Relaxed surfaces of BaReO3 (Pnnm)

Miller indices refer to the conventional cell with roughly a = 12.8 Å, b = 4.4 Å, c = 6.0 Å. A slab's termination, or an adsorbate's site, needn't be the most stable one. Unless it was free, the lattice is the bulk crystal's, which may come from another functional.

A (100) slab (4 Ba, 12 O and 4 Re atoms), relaxed in r2SCAN:
20
Lattice="4.4189 0 0 0 6.0376 0 0 0 26.318" pbc="T T F"
O 0.402 1.416 8.01
O 0.402 4.622 8.01
Ba 2.662 3.019 8.064
Re 0.789 0 9.093
O 2.21 1.216 9.926
O 2.21 4.821 9.926
Re 3.603 0 10.726
O 4.015 1.371 11.887
O 4.015 4.667 11.887
Ba 1.784 3.019 12.002
Ba 3.993 0 14.316
O 1.806 1.648 14.431
O 1.806 4.389 14.431
Re 1.394 3.019 15.592
O 0.001 1.802 16.392
O 0.001 4.235 16.392
Re 2.999 3.019 17.225
Ba 0.452 0 18.254
O 2.612 1.603 18.308
O 2.612 4.435 18.308

A (011) slab (12 Ba, 36 O and 12 Re atoms), relaxed in r2SCAN:
60
Lattice="7.4819 0 0 0 12.8827 0 0 0 25.2146" pbc="T T F"
O 4.257 8.246 7.693
O 0.516 11.078 7.693
O 7.04 6.515 7.828
O 3.299 12.809 7.828
Re 5.555 7.287 8.519
Re 1.814 12.037 8.519
O 7.336 1.891 8.647
O 3.595 4.55 8.647
Ba 1.541 8.421 8.669
Ba 5.282 10.903 8.669
Ba 4.646 2.061 9.349
Ba 0.905 4.38 9.349
O 6.294 8.566 9.602
O 2.553 10.758 9.602
Re 0.754 0.797 9.765
Re 4.495 5.644 9.765
O 2.61 6.493 10.097
O 6.351 12.831 10.097
O 2.099 2.006 10.21
O 5.84 4.435 10.21
O 1.393 8.396 11.45
O 5.134 10.928 11.45
O 0.8 0.053 11.598
O 4.541 6.389 11.598
Re 2.733 7.244 11.949
Re 6.474 12.081 11.949
O 4.68 1.951 12.097
O 0.939 4.49 12.097
Ba 6.22 8.509 12.29
Ba 2.479 10.815 12.29
Ba 2.046 2.068 12.925
Ba 5.787 4.373 12.925
O 3.586 8.392 13.118
O 7.327 10.932 13.118
Re 5.533 0.802 13.265
Re 1.792 5.639 13.265
O 7.466 6.494 13.616
O 3.725 12.83 13.616
O 6.873 1.954 13.764
O 3.132 4.487 13.764
O 6.167 8.447 15.004
O 2.426 10.877 15.004
O 5.655 0.052 15.117
O 1.914 6.39 15.117
Re 0.03 7.238 15.45
Re 3.771 12.086 15.45
O 1.972 2.125 15.613
O 5.713 4.317 15.613
Ba 3.62 8.502 15.865
Ba 7.361 10.822 15.865
Ba 6.724 1.979 16.546
Ba 2.983 4.462 16.546
O 0.93 8.332 16.568
O 4.671 10.992 16.568
Re 2.711 0.845 16.695
Re 6.452 5.596 16.695
O 1.226 0.073 17.386
O 4.967 6.368 17.386
O 4.008 1.805 17.522
O 0.267 4.637 17.522
